Relaxed structures from a DFT study of Nb on Al's site at the antiphase boundary on (112) in NiAl (Pm-3m)

They can include metastable forms and reference structures, such as a clean host or a free molecule. Learned potentials proposed many of the starting structures, and made any amorphous part.

A guest at one site (Al83NbNi84), relaxed in r2SCAN:
168
Lattice="8.1003 0 0 0 9.9208 0 -2.0251 -2.4997 24.6949" pbc="T T T"
Al 2.024 0.832 0.504
Al 6.076 0.832 0.505
Ni 2.025 3.313 0.509
Ni 6.075 3.314 0.509
Al 2.024 5.791 0.506
Al 6.076 5.791 0.506
Ni 2.026 8.271 0.509
Ni 6.075 8.272 0.508
Ni 0 1.652 1.672
Ni 4.05 1.652 1.671
Al 0.001 4.134 1.674
Al 4.05 4.133 1.673
Ni 0.001 6.615 1.676
Ni 4.05 6.611 1.674
Al 0 9.094 1.672
Al 4.05 9.093 1.67
Ni 2.028 -0.004 2.839
Ni 6.072 -0.005 2.838
Al 2.024 2.476 2.838
Al 6.076 2.475 2.838
Ni 2.026 4.959 2.846
Ni 6.074 4.957 2.846
Al 2.025 7.435 2.839
Al 6.076 7.434 2.839
Al 0 0.818 4.003
Al 4.05 0.818 4.004
Ni 0 3.295 4.006
Ni 4.05 3.291 4.004
Al 0 5.777 4.012
Al 4.051 5.776 4.01
Ni 0 8.253 4.001
Ni 4.051 8.256 3.999
Ni 2.028 1.643 5.173
Ni 6.073 1.643 5.173
Al 2.025 4.122 5.175
Al 6.075 4.121 5.175
Ni 2.029 6.599 5.177
Ni 6.071 6.6 5.177
Al 2.024 9.083 5.166
Al 6.077 9.083 5.166
Ni 0 -0.012 6.325
Ni 4.051 -0.009 6.333
Al 0 2.466 6.346
Al 4.051 2.469 6.349
Ni 0 4.942 6.347
Ni 4.051 4.952 6.346
Al 0 7.423 6.346
Al 4.05 7.424 6.343
Al 2.025 0.818 7.503
Al 6.075 0.818 7.504
Ni 2.033 3.301 7.503
Ni 6.068 3.302 7.504
Al 2.025 5.775 7.509
Al 6.075 5.775 7.509
Ni 2.032 8.254 7.481
Ni 6.068 8.254 7.481
Al 4.05 -0.873 8.67
Ni 0 1.606 8.71
Ni 4.051 1.63 8.706
Al 0 4.084 8.693
Al 4.051 4.088 8.7
Ni 0 6.568 8.709
Ni 4.05 6.582 8.712
Al -0.001 9.041 8.667
Ni 2.017 0.003 9.788
Ni 6.081 0.003 9.791
Ni 2.025 4.983 9.799
Ni 6.074 4.986 9.8
Al 2.024 7.485 9.816
Al 6.076 7.486 9.817
Al 2.032 2.524 9.851
Al 6.07 2.526 9.853
Al 4.049 0.653 10.96
Al 0 5.63 10.98
Al 4.049 5.617 10.973
Nb 0.001 0.706 11.087
Ni 4.05 3.139 11.12
Ni 0.005 3.184 11.116
Ni 0.001 8.078 11.099
Ni 4.049 8.081 11.079
Ni 2.046 -0.661 12.282
Ni 6.052 -0.666 12.282
Ni 2.021 4.329 12.27
Ni 6.081 4.324 12.269
Al 2.088 1.85 12.426
Al 6.013 1.844 12.426
Al 2.032 6.784 12.388
Al 6.07 6.781 12.388
Al 0 4.909 13.542
Al 4.051 4.927 13.54
Ni 4.051 7.465 13.548
Al -0.001 -0.059 13.628
Al 4.05 -0.016 13.561
Ni 0 2.437 13.564
Ni 4.051 2.49 13.616
Ni 0 7.425 13.554
Ni 2.029 5.829 14.648
Ni 6.072 5.828 14.648
Ni 2.037 0.866 14.685
Ni 6.061 0.865 14.687
Al 2.022 3.361 14.693
Al 6.078 3.359 14.693
Al 2.029 8.308 14.694
Al 6.072 8.307 14.695
Ni 0 -0.832 15.899
Ni 4.05 -0.813 15.883
Al 0 1.659 15.875
Al 4.05 1.672 15.884
Ni 0 4.122 15.866
Ni 4.05 4.151 15.876
Al 0 6.616 15.855
Al 4.05 6.632 15.852
Al 2.025 0.012 17.036
Al 6.075 0.011 17.037
Ni 2.02 2.493 17.04
Ni 6.079 2.491 17.041
Al 2.023 4.978 17.017
Al 6.077 4.977 17.018
Ni 2.022 7.447 17.031
Ni 6.078 7.446 17.032
Al 0 -1.65 18.21
Al 4.05 -1.645 18.202
Ni 0 0.834 18.207
Ni 4.05 0.839 18.198
Al 0 3.315 18.203
Al 4.05 3.32 18.201
Ni 0 5.79 18.196
Ni 4.05 5.798 18.183
Ni 2.025 -0.816 19.38
Ni 6.075 -0.816 19.38
Al 2.025 1.662 19.37
Al 6.074 1.662 19.37
Ni 2.022 4.147 19.368
Ni 6.077 4.147 19.368
Al 2.026 6.622 19.364
Al 6.074 6.622 19.364
Al 0 0.004 20.538
Al 4.05 0.005 20.536
Ni 0 2.483 20.534
Ni 4.05 2.486 20.529
Al 0 4.965 20.534
Al 4.05 4.967 20.53
Ni 0 7.445 20.538
Ni 4.05 7.444 20.533
Al 2.027 -1.655 21.704
Al 6.074 -1.656 21.704
Ni 2.024 0.825 21.704
Ni 6.076 0.824 21.703
Al 2.025 3.307 21.7
Al 6.075 3.306 21.7
Ni 2.025 5.787 21.7
Ni 6.076 5.787 21.7
Ni 0 -0.835 22.864
Ni 4.05 -0.832 22.867
Al -0.001 1.647 22.87
Al 4.051 1.648 22.868
Ni 0 4.127 22.863
Ni 4.051 4.126 22.864
Al 0 6.606 22.87
Al 4.05 6.607 22.868
Al 2.025 -0.011 24.035
Al 6.075 -0.011 24.036
Ni 2.025 2.468 24.033
Ni 6.075 2.469 24.034
Al 2.025 4.948 24.034
Al 6.075 4.948 24.035
Ni 2.025 7.429 24.035
Ni 6.075 7.43 24.033

A guest at one site (Al83NbNi84), relaxed in r2SCAN:
168
Lattice="8.1003 0 0 0 9.9208 0 -2.0251 -2.4997 24.6949" pbc="T T T"
Al 2.025 0.835 0.504
Al 6.075 0.835 0.503
Ni 2.025 3.314 0.508
Ni 6.075 3.316 0.506
Al 2.026 5.795 0.505
Al 6.075 5.796 0.503
Ni 2.025 8.278 0.511
Ni 6.075 8.275 0.507
Ni -0.002 1.66 1.671
Ni 4.052 1.66 1.673
Al 0.001 4.141 1.67
Al 4.049 4.141 1.671
Ni -0.002 6.622 1.675
Ni 4.053 6.622 1.676
Al 0 9.101 1.671
Al 4.051 9.101 1.672
Ni 2.025 0.003 2.84
Ni 6.076 0.01 2.84
Al 2.025 2.484 2.837
Al 6.075 2.487 2.838
Ni 2.025 4.964 2.846
Ni 6.075 4.964 2.84
Al 2.025 7.443 2.838
Al 6.075 7.446 2.84
Al 0.001 0.83 4.005
Al 4.05 0.83 4.005
Ni 0 3.305 4.002
Ni 4.049 3.305 4.003
Al 0 5.788 4.007
Al 4.05 5.789 4.007
Ni -0.001 8.266 4.005
Ni 4.052 8.265 4.005
Ni 2.025 1.655 5.167
Ni 6.076 1.665 5.172
Al 2.025 4.135 5.18
Al 6.075 4.143 5.171
Ni 2.025 6.618 5.172
Ni 6.076 6.623 5.179
Al 2.026 9.099 5.173
Al 6.075 9.102 5.168
Ni -0.002 -0.001 6.33
Ni 4.052 -0.001 6.33
Ni -0.004 4.973 6.338
Ni 4.054 4.972 6.338
Al 0 7.443 6.348
Al 4.051 7.443 6.348
Al 0.008 2.484 6.351
Al 4.043 2.484 6.351
Al 2.025 0.843 7.506
Al 6.074 0.83 7.5
Ni 6.076 3.317 7.486
Al 2.025 5.811 7.495
Al 6.075 5.797 7.519
Ni 2.025 8.277 7.499
Ni 6.075 8.277 7.496
Ni 2.025 3.335 7.551
Al 0.002 -0.839 8.686
Al 4.048 -0.839 8.686
Ni -0.012 1.651 8.718
Ni 4.06 1.652 8.717
Al -0.025 4.138 8.683
Al 4.075 4.138 8.683
Ni 0.002 6.622 8.72
Ni 4.048 6.621 8.72
Ni 6.076 0.015 9.792
Ni 2.024 0.053 9.801
Al 6.075 2.536 9.82
Ni 6.076 5.003 9.822
Ni 2.025 5.079 9.784
Al 2.025 7.543 9.847
Al 6.076 7.505 9.825
Nb 2.025 2.57 9.972
Al -0.01 0.66 10.996
Al 4.06 0.658 10.995
Al -0.002 5.625 10.988
Al 4.052 5.624 10.987
Ni -0.017 8.087 11.111
Ni 4.069 8.086 11.109
Ni -0.085 3.152 11.164
Ni 4.137 3.151 11.164
Ni 2.027 -0.68 12.248
Ni 2.026 4.26 12.248
Ni 6.074 -0.621 12.257
Ni 6.075 4.351 12.31
Al 6.075 1.835 12.405
Al 2.026 6.761 12.385
Al 6.074 6.798 12.388
Al 2.026 1.749 12.496
Al -0.002 -0.079 13.548
Al 4.052 -0.076 13.549
Al 0.005 4.89 13.546
Al 4.045 4.893 13.546
Ni 0 2.447 13.588
Ni 4.051 2.451 13.589
Ni 0.005 7.393 13.564
Ni 4.045 7.397 13.565
Ni 2.025 5.788 14.643
Ni 2.025 0.814 14.691
Ni 6.075 0.84 14.656
Al 2.025 3.325 14.705
Al 6.076 3.339 14.69
Ni 6.075 5.81 14.656
Al 2.024 8.278 14.678
Al 6.075 8.295 14.675
Ni 0.007 -0.842 15.874
Ni 4.043 -0.842 15.874
Al -0.002 1.64 15.869
Al 4.052 1.641 15.869
Ni 0.003 4.123 15.879
Ni 4.047 4.124 15.879
Al 0.001 6.603 15.856
Al 4.049 6.604 15.855
Al 2.025 -0.011 17.035
Al 6.075 -0.006 17.019
Ni 2.025 2.467 17.041
Ni 6.075 2.47 17.023
Al 2.025 4.954 17.023
Al 6.075 4.958 17.019
Ni 2.025 7.423 17.024
Ni 6.075 7.432 17.013
Al -0.001 -1.662 18.197
Al 4.05 -1.662 18.196
Ni -0.002 0.819 18.203
Ni 4.052 0.818 18.202
Al -0.002 3.299 18.2
Al 4.052 3.299 18.2
Ni 0.002 5.779 18.191
Ni 4.047 5.779 18.19
Ni 2.025 -0.828 19.375
Ni 6.075 -0.827 19.367
Al 2.025 1.648 19.368
Al 6.075 1.651 19.363
Ni 2.025 4.131 19.368
Ni 6.075 4.136 19.366
Al 2.025 6.609 19.362
Al 6.075 6.611 19.357
Al -0.002 -0.006 20.534
Al 4.052 -0.006 20.534
Ni -0.001 2.473 20.53
Ni 4.051 2.474 20.532
Al 0 4.955 20.53
Al 4.05 4.956 20.53
Ni 0 7.436 20.53
Ni 4.051 7.435 20.528
Al 2.025 -1.663 21.701
Al 6.075 -1.66 21.699
Ni 2.025 0.818 21.699
Ni 6.075 0.822 21.7
Al 2.024 3.299 21.699
Al 6.076 3.301 21.698
Ni 2.025 5.779 21.696
Ni 6.075 5.782 21.696
Ni 0 -0.838 22.863
Ni 4.051 -0.838 22.864
Al 0 1.643 22.868
Al 4.05 1.643 22.867
Ni 0 4.122 22.862
Ni 4.05 4.121 22.86
Al 0 6.603 22.867
Al 4.05 6.602 22.865
Al 2.024 -0.011 24.033
Al 6.076 -0.01 24.033
Ni 2.026 2.468 24.032
Ni 6.075 2.471 24.032
Al 2.024 4.949 24.032
Al 6.076 4.95 24.033
Ni 2.027 7.429 24.034
Ni 6.074 7.43 24.031

A guest at one site (Al83NbNi84), relaxed in r2SCAN:
168
Lattice="8.1003 0 0 0 9.9208 0 -2.0251 -2.4997 24.6949" pbc="T T T"
Al 2.024 0.832 0.498
Al 6.076 0.831 0.499
Ni 2.026 3.314 0.509
Ni 6.073 3.312 0.507
Al 2.025 5.792 0.503
Al 6.076 5.791 0.502
Ni 2.027 8.273 0.505
Ni 6.073 8.272 0.504
Ni 0 1.654 1.671
Ni 4.05 1.652 1.669
Al 0 4.134 1.671
Al 4.05 4.136 1.671
Ni 0 6.612 1.669
Ni 4.051 6.621 1.668
Al 0 9.095 1.666
Al 4.05 9.097 1.666
Ni 2.028 -0.001 2.835
Ni 6.072 -0.001 2.835
Al 2.025 2.478 2.835
Al 6.075 2.478 2.836
Ni 2.027 4.955 2.841
Ni 6.073 4.956 2.841
Al 2.023 7.437 2.835
Al 6.077 7.437 2.836
Al 0 0.826 3.999
Al 4.05 0.83 4.007
Ni 0 3.295 4.002
Ni 4.051 3.305 4.001
Al 0 5.782 4.007
Al 4.05 5.786 4.001
Ni 0 8.26 3.989
Ni 4.05 8.265 3.991
Ni 2.027 1.661 5.171
Ni 6.073 1.661 5.171
Al 2.025 4.134 5.172
Al 6.075 4.133 5.172
Ni 2.032 6.605 5.17
Ni 6.068 6.605 5.17
Al 2.024 9.096 5.168
Al 6.076 9.095 5.169
Ni -0.001 0.004 6.337
Ni 4.05 0.005 6.334
Ni 0 4.952 6.348
Ni 4.05 4.97 6.339
Al 0 7.423 6.332
Al 4.049 7.436 6.337
Al 0 2.478 6.357
Al 4.05 2.482 6.357
Al 2.047 0.861 7.51
Al 6.053 0.86 7.511
Ni 2.029 3.339 7.502
Ni 6.07 3.338 7.503
Al 2.024 5.802 7.517
Al 6.076 5.8 7.518
Ni 2.045 8.28 7.496
Ni 6.053 8.277 7.496
Nb 0 -0.837 8.721
Al 4.05 -0.833 8.704
Ni 4.05 1.664 8.743
Al 0 4.119 8.699
Al 4.051 4.122 8.696
Ni 0 6.581 8.748
Ni 4.051 6.599 8.716
Ni 0.001 1.674 8.753
Ni 2.031 0.071 9.838
Ni 6.071 0.068 9.841
Al 2.03 2.567 9.845
Al 6.071 2.566 9.846
Ni 2.029 4.993 9.816
Ni 6.073 4.993 9.818
Al 2.068 7.494 9.858
Al 6.032 7.494 9.859
Al 4.05 0.686 11.009
Al 0.001 5.645 11.008
Al 4.05 5.645 10.989
Al 0.001 0.731 11.059
Ni 0 3.183 11.108
Ni 4.05 3.16 11.124
Ni 0.001 8.109 11.103
Ni 4.051 8.109 11.149
Ni 2.008 -0.635 12.273
Ni 6.092 -0.638 12.273
Ni 2.019 4.33 12.273
Ni 6.081 4.327 12.275
Al 2.053 1.84 12.404
Al 6.048 1.838 12.404
Al 2.034 6.788 12.413
Al 6.067 6.786 12.413
Al 4.05 -0.078 13.542
Ni 0 2.42 13.543
Al 0 4.886 13.548
Al 4.05 4.889 13.541
Al 0 -0.079 13.57
Ni 4.051 2.442 13.595
Ni 0 7.4 13.572
Ni 4.05 7.397 13.592
Ni 2.026 0.843 14.654
Ni 6.074 0.841 14.654
Al 2.02 3.333 14.682
Al 6.081 3.333 14.682
Ni 2.022 5.798 14.661
Ni 6.079 5.797 14.662
Al 2.024 8.293 14.688
Al 6.076 8.292 14.688
Ni 0 -0.84 15.886
Ni 4.05 -0.843 15.873
Al 0 1.644 15.854
Al 4.05 1.639 15.865
Ni 0 4.122 15.877
Ni 4.05 4.117 15.871
Al 0 6.603 15.862
Al 4.05 6.599 15.865
Al 2.026 -0.003 17.02
Al 6.074 -0.004 17.02
Ni 2.021 2.472 17.024
Ni 6.079 2.472 17.024
Al 2.025 4.956 17.021
Al 6.075 4.955 17.022
Ni 2.023 7.429 17.03
Ni 6.076 7.429 17.029
Al 0 -1.661 18.2
Al 4.05 -1.663 18.197
Ni 0 0.819 18.19
Ni 4.05 0.816 18.194
Al 0 3.299 18.197
Al 4.05 3.297 18.196
Ni 0 5.782 18.197
Ni 4.05 5.775 18.193
Ni 2.026 -0.829 19.366
Ni 6.074 -0.83 19.365
Al 2.025 1.648 19.359
Al 6.075 1.648 19.36
Ni 2.025 4.132 19.366
Ni 6.075 4.132 19.367
Al 2.027 6.608 19.362
Al 6.074 6.608 19.362
Al -0.001 -0.007 20.529
Al 4.05 -0.008 20.531
Ni 0 2.472 20.525
Ni 4.05 2.471 20.526
Al 0 4.952 20.531
Al 4.05 4.952 20.53
Ni 0 7.432 20.525
Ni 4.05 7.434 20.527
Al 2.025 -1.664 21.697
Al 6.075 -1.663 21.698
Ni 2.025 0.816 21.694
Ni 6.075 0.818 21.696
Al 2.025 3.295 21.697
Al 6.076 3.296 21.698
Ni 2.026 5.776 21.698
Ni 6.075 5.777 21.695
Ni 0.001 -0.84 22.858
Ni 4.05 -0.838 22.861
Al 0 1.64 22.864
Al 4.05 1.64 22.865
Ni 0.001 4.119 22.861
Ni 4.05 4.118 22.86
Al -0.001 6.601 22.863
Al 4.051 6.601 22.864
Al 2.024 -0.014 24.029
Al 6.076 -0.013 24.03
Ni 2.025 2.465 24.032
Ni 6.076 2.469 24.033
Al 2.025 4.945 24.029
Al 6.075 4.947 24.03
Ni 2.025 7.425 24.029
Ni 6.075 7.426 24.032

A guest at one site (Al83NbNi84), relaxed in r2SCAN:
168
Lattice="8.1003 0 0 0 9.9208 0 -2.0251 -2.4997 24.6949" pbc="T T T"
Nb 2.025 0.837 0.514
Al 6.075 0.837 0.509
Ni 2.025 3.341 0.518
Ni 6.075 3.334 0.525
Al 2.025 5.798 0.509
Al 6.075 5.798 0.509
Ni 2.024 8.255 0.513
Ni 6.075 8.263 0.501
Ni -0.018 1.675 1.703
Ni 4.07 1.677 1.702
Al 0.001 4.148 1.688
Al 4.05 4.149 1.688
Ni -0.003 6.614 1.685
Ni 4.054 6.614 1.685
Al -0.026 9.088 1.699
Al 4.077 9.088 1.699
Ni 2.026 0.009 2.887
Ni 6.076 0.026 2.876
Al 2.026 2.519 2.89
Al 6.076 2.509 2.876
Ni 2.025 4.997 2.861
Ni 6.076 4.982 2.863
Al 2.026 7.46 2.86
Al 6.075 7.462 2.855
Al 0.001 0.849 4.04
Al 4.05 0.849 4.04
Ni -0.008 3.336 4.038
Ni 4.059 3.336 4.037
Al -0.001 5.811 4.033
Al 4.051 5.811 4.032
Ni -0.003 8.279 4.039
Ni 4.054 8.279 4.039
Ni 2.026 1.681 5.22
Ni 6.076 1.681 5.215
Al 2.025 4.165 5.198
Al 6.076 4.164 5.204
Ni 2.026 6.646 5.201
Ni 6.075 6.641 5.202
Al 2.026 9.119 5.214
Al 6.076 9.119 5.198
Ni -0.003 0.034 6.379
Ni 4.054 0.034 6.38
Al 0.002 2.51 6.38
Al 4.048 2.509 6.38
Ni -0.002 4.998 6.371
Ni 4.053 4.997 6.37
Al 0 7.467 6.38
Al 4.051 7.467 6.38
Al 2.025 0.86 7.543
Al 6.076 0.861 7.542
Ni 2.026 3.346 7.523
Ni 6.075 3.339 7.524
Al 2.026 5.82 7.536
Al 6.075 5.821 7.535
Ni 2.026 8.301 7.524
Ni 6.076 8.309 7.522
Al 0.001 -0.832 8.716
Al 4.049 -0.831 8.717
Ni -0.002 1.661 8.742
Ni 4.053 1.661 8.743
Al 0.001 4.129 8.712
Al 4.05 4.13 8.712
Ni -0.001 6.619 8.739
Ni 4.051 6.62 8.739
Ni 2.026 0.062 9.823
Ni 6.075 0.062 9.823
Al 2.025 2.571 9.848
Ni 2.025 5.016 9.82
Ni 6.076 5.023 9.82
Al 6.076 7.533 9.848
Al 6.076 2.574 9.851
Al 2.025 7.532 9.85
Al 0 0.676 10.996
Al 4.05 0.676 10.997
Al 0.001 5.637 10.995
Al 4.05 5.636 10.995
Ni 0 3.146 11.114
Ni 4.051 3.146 11.113
Ni -0.001 8.103 11.113
Ni 4.053 8.101 11.113
Ni 2.026 -0.658 12.263
Ni 6.076 -0.655 12.265
Ni 2.025 4.302 12.266
Ni 6.075 4.304 12.266
Al 2.024 1.81 12.386
Al 6.076 1.811 12.387
Al 2.026 6.769 12.387
Al 6.075 6.772 12.385
Al 0 -0.087 13.533
Al 4.05 -0.089 13.533
Al 0 4.872 13.533
Al 4.05 4.87 13.533
Ni 0 2.425 13.56
Ni 4.05 2.422 13.557
Ni 0 7.385 13.557
Ni 4.05 7.383 13.56
Ni 2.026 0.825 14.638
Ni 6.075 0.826 14.639
Ni 2.026 5.784 14.64
Ni 6.075 5.784 14.639
Al 2.025 3.316 14.669
Al 6.075 3.316 14.669
Al 2.024 8.277 14.668
Al 6.076 8.278 14.667
Al 0 1.627 15.844
Al 4.05 1.625 15.843
Al 0 6.587 15.843
Al 4.05 6.585 15.842
Ni 0 -0.857 15.859
Ni 4.05 -0.859 15.858
Ni 0 4.107 15.861
Ni 4.05 4.1 15.861
Al 2.024 -0.02 17
Al 6.076 -0.02 17
Ni 2.027 2.455 17.01
Ni 6.073 2.454 17.01
Al 2.025 4.939 17.005
Al 6.075 4.939 17.004
Ni 2.027 7.414 17.007
Ni 6.073 7.414 17.006
Al 0 -1.678 18.175
Al 4.05 -1.678 18.177
Ni -0.001 0.804 18.174
Ni 4.05 0.798 18.175
Al 0 3.282 18.182
Al 4.05 3.282 18.183
Ni -0.001 5.76 18.174
Ni 4.05 5.766 18.174
Ni 2.028 -0.845 19.344
Ni 6.071 -0.845 19.344
Al 2.025 1.633 19.342
Al 6.075 1.633 19.342
Al 2.023 6.59 19.342
Al 6.077 6.59 19.342
Ni 2.027 4.113 19.353
Ni 6.072 4.113 19.353
Al -0.001 -0.017 20.502
Al 4.05 -0.017 20.515
Ni -0.001 2.455 20.515
Ni 4.05 2.461 20.515
Al 0 4.938 20.515
Al 4.049 4.939 20.51
Ni -0.001 7.42 20.497
Ni 4.05 7.422 20.503
Al 2.024 -1.675 21.677
Al 6.075 -1.675 21.678
Ni 2.029 0.813 21.674
Ni 6.071 0.813 21.674
Al 2.025 3.284 21.685
Al 6.074 3.284 21.686
Ni 2.033 5.756 21.675
Ni 6.066 5.757 21.676
Ni 4.05 -0.853 22.839
Ni -0.001 -0.841 22.832
Al -0.001 6.574 22.828
Al 4.049 6.585 22.841
Al -0.001 1.632 22.857
Al 4.05 1.632 22.862
Ni 0 4.096 22.853
Ni 4.05 4.112 22.851
Al 2.05 0.006 24.016
Al 6.049 0.006 24.017
Ni 2.028 2.479 24.03
Ni 6.071 2.479 24.031
Al 2.024 4.946 24.027
Al 6.076 4.945 24.027
Ni 2.041 7.419 24.013
Ni 6.057 7.417 24.014

A guest at one site (Al83NbNi84), relaxed in r2SCAN:
168
Lattice="8.1003 0 0 0 9.9208 0 -2.0251 -2.4997 24.6949" pbc="T T T"
Al 1.999 0.821 0.529
Al 6.102 0.822 0.528
Ni 2.009 3.33 0.537
Ni 6.093 3.332 0.536
Al 2.026 5.802 0.518
Al 6.075 5.804 0.518
Ni 2.022 8.27 0.52
Ni 6.079 8.27 0.519
Ni 0 1.678 1.705
Ni 4.051 1.663 1.713
Al 0.001 4.162 1.707
Al 4.051 4.173 1.72
Ni 0.001 6.634 1.692
Ni 4.05 6.649 1.689
Al 0 9.115 1.685
Al 4.051 9.114 1.691
Ni 2.021 0.015 2.874
Ni 6.079 0.015 2.874
Al 2.026 2.501 2.869
Al 6.075 2.501 2.869
Ni 2.017 4.992 2.873
Ni 6.084 4.992 2.873
Al 2.025 7.463 2.861
Al 6.076 7.463 2.86
Al 0 0.844 4.034
Al 4.051 0.844 4.048
Ni 0 3.322 4.039
Ni 4.051 3.323 4.045
Al 0.001 5.81 4.038
Al 4.05 5.811 4.033
Ni 0 8.283 4.026
Ni 4.051 8.289 4.026
Ni 2.022 1.683 5.209
Ni 6.079 1.683 5.209
Al 2.027 4.164 5.2
Al 6.074 4.164 5.2
Ni 2.023 6.646 5.2
Ni 6.078 6.645 5.2
Al 2.025 9.122 5.201
Al 6.076 9.122 5.2
Ni 0 0.034 6.373
Ni 4.051 0.029 6.374
Al 0 2.503 6.38
Al 4.05 2.503 6.382
Ni 0 4.986 6.374
Ni 4.051 4.993 6.374
Al 0 7.465 6.374
Al 4.051 7.465 6.373
Al 2.026 0.856 7.539
Al 6.075 0.857 7.539
Ni 2.023 3.34 7.52
Ni 6.078 3.341 7.52
Al 2.025 5.818 7.534
Al 6.076 5.819 7.534
Ni 2.024 8.298 7.517
Ni 6.077 8.3 7.517
Al 0 -0.833 8.711
Al 4.05 -0.835 8.711
Ni 0 1.66 8.741
Ni 4.05 1.659 8.74
Al 0 4.127 8.713
Al 4.051 4.126 8.711
Ni 0 6.621 8.737
Ni 4.05 6.616 8.737
Ni 2.024 0.057 9.821
Ni 6.076 0.057 9.822
Al 2.026 2.569 9.847
Al 6.074 2.571 9.848
Ni 2.024 5.019 9.819
Ni 6.077 5.022 9.82
Al 2.026 7.53 9.847
Al 6.076 7.532 9.846
Al 0.001 0.674 10.993
Al 4.05 0.673 10.992
Al 0.001 5.636 10.994
Al 4.049 5.633 10.992
Ni 0.001 3.142 11.11
Ni 4.049 3.14 11.113
Ni 0.001 8.104 11.113
Ni 4.051 8.101 11.111
Ni 2.027 -0.659 12.264
Ni 6.074 -0.661 12.267
Ni 2.025 4.301 12.266
Ni 6.074 4.298 12.264
Al 2.025 1.808 12.385
Al 6.075 1.807 12.384
Al 2.026 6.768 12.385
Al 6.074 6.766 12.383
Al 0.001 -0.09 13.529
Al 4.049 -0.088 13.53
Al -0.001 4.87 13.531
Al 4.05 4.872 13.53
Ni -0.001 2.424 13.555
Ni 4.051 2.425 13.556
Ni -0.001 7.38 13.556
Ni 4.051 7.383 13.558
Ni 2.025 0.823 14.637
Ni 6.075 0.821 14.636
Ni 2.025 5.786 14.64
Ni 6.075 5.781 14.639
Al 2.025 3.316 14.666
Al 6.075 3.314 14.666
Al 2.025 8.276 14.666
Al 6.075 8.275 14.664
Al 0.001 1.624 15.838
Al 4.049 1.625 15.838
Al -0.001 6.583 15.842
Al 4.05 6.584 15.843
Ni -0.002 -0.86 15.857
Ni 4.052 -0.859 15.856
Ni -0.002 4.102 15.859
Ni 4.051 4.104 15.859
Al 2.025 -0.022 16.995
Al 6.075 -0.022 16.996
Ni 6.075 2.447 17.004
Ni 2.024 2.453 17.003
Al 2.025 4.937 17.003
Al 6.075 4.937 17.003
Ni 2.024 7.409 17.003
Ni 6.075 7.416 17.003
Al 0.002 -1.683 18.177
Al 4.048 -1.683 18.177
Ni -0.004 0.799 18.168
Ni 4.053 0.799 18.168
Al 0 3.28 18.176
Al 4.05 3.28 18.176
Ni -0.003 5.757 18.177
Ni 4.052 5.756 18.177
Ni 2.025 -0.842 19.332
Ni 6.075 -0.841 19.338
Al 2.025 1.637 19.329
Al 6.075 1.637 19.343
Al 2.025 6.591 19.344
Al 6.075 6.592 19.339
Ni 2.024 4.113 19.351
Ni 6.075 4.119 19.351
Al 0 -0.02 20.508
Al 4.049 -0.02 20.508
Ni -0.004 2.466 20.502
Ni 4.054 2.466 20.503
Al -0.001 4.938 20.516
Al 4.05 4.939 20.516
Ni -0.009 7.41 20.504
Ni 4.058 7.41 20.503
Al 2.025 -1.692 21.657
Al 6.074 -1.681 21.67
Ni 2.024 0.818 21.664
Ni 6.075 0.803 21.672
Al 2.025 3.288 21.686
Al 6.075 3.287 21.692
Ni 2.025 5.753 21.688
Ni 6.075 5.768 21.685
Ni -0.018 -0.851 22.841
Ni 4.066 -0.849 22.84
Al -0.027 1.659 22.848
Al 4.076 1.66 22.848
Ni -0.004 4.132 22.858
Ni 4.053 4.132 22.857
Al 0.001 6.598 22.859
Al 4.049 6.599 22.859
Nb 2.025 -0.009 24.036
Al 6.075 -0.009 24.036
Ni 2.025 2.494 24.037
Ni 6.075 2.486 24.048
Al 2.025 4.951 24.036
Al 6.075 4.951 24.036
Ni 2.025 7.408 24.035
Ni 6.075 7.417 24.023
